Relaxed structures from a DFT study of CO2 adsorbed on Hf/N-terminated HfN(100)

They can include metastable forms and reference structures, such as a clean host or a free molecule. Learned potentials proposed many of the starting structures, and made any amorphous part.

A slab (CHf40N40O2), relaxed in rev-vdW-DF2 with the first 40 atoms held:
83
Lattice="10.1277 0 0 0 10.1277 0 0 0 22.5" pbc="T T F"
N 0.01 0 6
Hf 5.074 0 6
N 3.048 1.013 6
Hf 8.112 1.013 6
Hf 1.023 2.026 6
N 6.087 2.026 6
Hf 4.061 3.038 6
N 9.125 3.038 6
N 2.035 4.051 6
Hf 7.099 4.051 6
Hf 0.01 5.064 6
N 5.074 5.064 6
Hf 3.048 6.077 6
N 8.112 6.077 6
N 1.023 7.089 6
Hf 6.087 7.089 6
N 4.061 8.102 6
Hf 9.125 8.102 6
Hf 2.035 9.115 6
N 7.099 9.115 6
Hf 0.01 0 8.265
N 5.074 0 8.265
Hf 3.048 1.013 8.265
N 8.112 1.013 8.265
N 1.023 2.026 8.265
Hf 6.087 2.026 8.265
N 4.061 3.038 8.265
Hf 9.125 3.038 8.265
Hf 2.035 4.051 8.265
N 7.099 4.051 8.265
N 0.01 5.064 8.265
Hf 5.074 5.064 8.265
N 3.048 6.077 8.265
Hf 8.112 6.077 8.265
Hf 1.023 7.089 8.265
N 6.087 7.089 8.265
Hf 4.061 8.102 8.265
N 9.125 8.102 8.265
N 2.035 9.115 8.265
Hf 7.099 9.115 8.265
Hf 5.071 0.024 10.527
Hf 8.095 1.023 10.534
Hf 1.037 2.034 10.531
Hf 4.051 3.019 10.475
Hf 7.096 4.036 10.531
Hf 0.024 5.053 10.538
N 5.076 5.067 10.545
Hf 3.035 6.055 10.526
Hf 6.094 7.098 10.524
Hf 9.127 8.098 10.536
Hf 2.037 9.119 10.527
N 0.006 0.007 10.57
N 3.047 1.013 10.561
N 6.085 2.03 10.624
N 9.128 3.034 10.577
N 2.037 4.047 10.625
N 8.116 6.069 10.561
N 1.024 7.082 10.56
N 4.062 8.102 10.563
N 7.097 9.126 10.56
N 4.099 3.113 12.544
Hf 9.119 3.037 12.725
Hf 5.093 5.097 12.69
Hf 8.113 6.083 12.709
Hf 1.025 7.086 12.717
Hf 4.062 8.098 12.707
Hf 7.1 9.113 12.714
Hf 0.007 10.116 12.715
Hf 3.023 0.964 12.81
N 1.002 2.019 12.815
N 7.097 4.054 12.845
N 3.057 6.066 12.839
N 5.074 10.117 12.811
N 8.082 1.025 12.858
Hf 6.018 2.045 12.95
N 0.035 5.044 12.861
N 6.094 7.099 12.855
N 9.126 8.098 12.864
N 2.026 9.096 12.867
Hf 2.092 4.006 12.95
C 3.693 2.306 14.614
O 4.989 2.357 14.871
O 2.958 3.373 14.872

A slab (CHf40N40O2), relaxed in rev-vdW-DF2 with the first 40 atoms held:
83
Lattice="10.1277 0 0 0 10.1277 0 0 0 22.5" pbc="T T F"
N 0.01 0 6
Hf 5.074 0 6
N 3.048 1.013 6
Hf 8.112 1.013 6
Hf 1.023 2.026 6
N 6.087 2.026 6
Hf 4.061 3.038 6
N 9.125 3.038 6
N 2.035 4.051 6
Hf 7.099 4.051 6
Hf 0.01 5.064 6
N 5.074 5.064 6
Hf 3.048 6.077 6
N 8.112 6.077 6
N 1.023 7.089 6
Hf 6.087 7.089 6
N 4.061 8.102 6
Hf 9.125 8.102 6
Hf 2.035 9.115 6
N 7.099 9.115 6
Hf 0.01 0 8.265
N 5.074 0 8.265
Hf 3.048 1.013 8.265
N 8.112 1.013 8.265
N 1.023 2.026 8.265
Hf 6.087 2.026 8.265
N 4.061 3.038 8.265
Hf 9.125 3.038 8.265
Hf 2.035 4.051 8.265
N 7.099 4.051 8.265
N 0.01 5.064 8.265
Hf 5.074 5.064 8.265
N 3.048 6.077 8.265
Hf 8.112 6.077 8.265
Hf 1.023 7.089 8.265
N 6.087 7.089 8.265
Hf 4.061 8.102 8.265
N 9.125 8.102 8.265
N 2.035 9.115 8.265
Hf 7.099 9.115 8.265
Hf 5.074 0.015 10.528
Hf 8.112 0.998 10.528
Hf 1.036 2.044 10.533
N 6.078 2.038 10.545
Hf 4.037 3.056 10.53
Hf 7.097 4.045 10.514
Hf 0.039 5.071 10.516
Hf 3.02 6.07 10.517
Hf 6.089 7.095 10.513
Hf 9.15 8.085 10.53
Hf 2.023 9.096 10.533
N 7.108 9.102 10.545
N 0.01 0.006 10.569
N 3.049 1.007 10.569
N 9.124 3.034 10.557
N 2.033 4.05 10.611
N 5.07 5.068 10.557
N 8.117 6.073 10.557
N 1.025 7.091 10.611
N 4.062 8.106 10.557
Hf 3.056 1.031 12.716
Hf 6.093 2.007 12.698
Hf 9.096 3.014 12.697
N 10.002 5.016 12.72
Hf 5.094 5.062 12.695
N 3.184 6.124 12.722
Hf 8.093 6.079 12.694
Hf 4.09 8.126 12.697
Hf 7.093 9.133 12.698
Hf 0.003 10.11 12.716
N 1.025 2.036 12.828
N 4.045 3.055 12.827
N 7.094 4.048 12.839
N 6.092 7.093 12.839
N 9.14 8.086 12.826
N 2.033 9.104 12.829
N 5.067 0.011 12.865
N 8.119 1.002 12.865
Hf 2.006 4.127 12.936
Hf 1.053 7.014 12.936
C 1.522 5.568 14.653
O 1.881 4.463 15.172
O 1.151 6.67 15.172

A slab (CHf40N40O2), relaxed in rev-vdW-DF2 with the first 40 atoms held:
83
Lattice="10.1277 0 0 0 10.1277 0 0 0 22.5" pbc="T T F"
N 0.01 0 6
Hf 5.074 0 6
N 3.048 1.013 6
Hf 8.112 1.013 6
Hf 1.023 2.026 6
N 6.087 2.026 6
Hf 4.061 3.038 6
N 9.125 3.038 6
N 2.035 4.051 6
Hf 7.099 4.051 6
Hf 0.01 5.064 6
N 5.074 5.064 6
Hf 3.048 6.077 6
N 8.112 6.077 6
N 1.023 7.089 6
Hf 6.087 7.089 6
N 4.061 8.102 6
Hf 9.125 8.102 6
Hf 2.035 9.115 6
N 7.099 9.115 6
Hf 0.01 0 8.265
N 5.074 0 8.265
Hf 3.048 1.013 8.265
N 8.112 1.013 8.265
N 1.023 2.026 8.265
Hf 6.087 2.026 8.265
N 4.061 3.038 8.265
Hf 9.125 3.038 8.265
Hf 2.035 4.051 8.265
N 7.099 4.051 8.265
N 0.01 5.064 8.265
Hf 5.074 5.064 8.265
N 3.048 6.077 8.265
Hf 8.112 6.077 8.265
Hf 1.023 7.089 8.265
N 6.087 7.089 8.265
Hf 4.061 8.102 8.265
N 9.125 8.102 8.265
N 2.035 9.115 8.265
Hf 7.099 9.115 8.265
Hf 5.065 0.029 10.516
Hf 8.096 1.023 10.524
Hf 1.039 2.015 10.524
Hf 4.07 3.009 10.516
Hf 7.09 4.036 10.525
Hf 0.004 5.064 10.53
Hf 3.045 6.077 10.526
Hf 6.09 7.09 10.526
Hf 9.131 8.101 10.53
Hf 2.045 9.13 10.525
N 0.006 0.003 10.565
N 3.052 1.014 10.604
N 6.083 2.024 10.604
N 9.13 3.035 10.565
N 2.042 4.045 10.561
N 5.07 5.055 10.561
N 8.108 6.071 10.551
N 1.027 7.095 10.551
N 4.066 8.111 10.561
N 7.093 9.121 10.561
Hf 9.129 3.045 12.711
N 4.051 3.076 12.739
Hf 2.03 4.066 12.704
Hf 5.072 5.076 12.704
Hf 8.116 6.08 12.705
Hf 1.02 7.086 12.705
Hf 4.064 8.09 12.704
Hf 7.105 9.1 12.704
Hf 0.006 10.121 12.711
N 5.085 10.09 12.738
N 8.111 1.009 12.831
N 1.024 2.029 12.831
N 7.097 4.05 12.834
N 2.039 9.116 12.833
Hf 3.047 1.013 12.933
Hf 6.088 2.025 12.933
N 0.006 5.062 12.859
N 3.047 6.075 12.851
N 6.088 7.091 12.851
N 9.129 8.104 12.859
O 3.524 1.17 14.931
O 5.613 1.865 14.931
C 4.569 1.515 15.655

A slab (CHf40N40O2), relaxed in rev-vdW-DF2 with the first 40 atoms held:
83
Lattice="10.1277 0 0 0 10.1277 0 0 0 22.5" pbc="T T F"
N 0.01 0 6
Hf 5.074 0 6
N 3.048 1.013 6
Hf 8.112 1.013 6
Hf 1.023 2.026 6
N 6.087 2.026 6
Hf 4.061 3.038 6
N 9.125 3.038 6
N 2.035 4.051 6
Hf 7.099 4.051 6
Hf 0.01 5.064 6
N 5.074 5.064 6
Hf 3.048 6.077 6
N 8.112 6.077 6
N 1.023 7.089 6
Hf 6.087 7.089 6
N 4.061 8.102 6
Hf 9.125 8.102 6
Hf 2.035 9.115 6
N 7.099 9.115 6
Hf 0.01 0 8.265
N 5.074 0 8.265
Hf 3.048 1.013 8.265
N 8.112 1.013 8.265
N 1.023 2.026 8.265
Hf 6.087 2.026 8.265
N 4.061 3.038 8.265
Hf 9.125 3.038 8.265
Hf 2.035 4.051 8.265
N 7.099 4.051 8.265
N 0.01 5.064 8.265
Hf 5.074 5.064 8.265
N 3.048 6.077 8.265
Hf 8.112 6.077 8.265
Hf 1.023 7.089 8.265
N 6.087 7.089 8.265
Hf 4.061 8.102 8.265
N 9.125 8.102 8.265
N 2.035 9.115 8.265
Hf 7.099 9.115 8.265
Hf 5.085 0.02 10.528
Hf 8.102 1.044 10.517
Hf 1.007 2.038 10.529
Hf 4.081 3.026 10.527
Hf 7.11 4.021 10.517
Hf 0.001 5.046 10.531
Hf 3.041 6.077 10.528
N 1.019 7.086 10.549
Hf 6.083 7.09 10.522
Hf 9.13 8.102 10.523
Hf 2.044 9.115 10.529
N 0.005 0.005 10.566
N 3.046 1.016 10.566
N 6.09 2.027 10.611
N 9.118 3.035 10.586
N 2.042 4.049 10.568
N 5.078 5.06 10.559
N 8.108 6.069 10.565
N 4.066 8.108 10.554
N 7.105 9.122 10.558
Hf 3.043 1.009 12.715
N 8.126 0.958 12.718
Hf 2.037 4.058 12.718
N 7.08 4.103 12.718
Hf 5.068 5.082 12.7
Hf 8.114 6.085 12.708
Hf 1.026 7.09 12.706
Hf 4.058 8.1 12.706
Hf 7.104 9.101 12.699
Hf 0.017 10.117 12.71
N 5.081 0.005 12.839
N 4.068 3.042 12.837
N 6.085 7.087 12.849
N 9.126 8.105 12.848
N 1.022 2.023 12.85
Hf 9.132 3.04 12.898
N 0.006 5.063 12.853
N 3.045 6.076 12.857
N 2.041 9.118 12.857
Hf 6.098 2.03 12.989
O 6.8 2.263 14.857
C 8.126 2.71 15.014
O 8.579 2.868 16.132
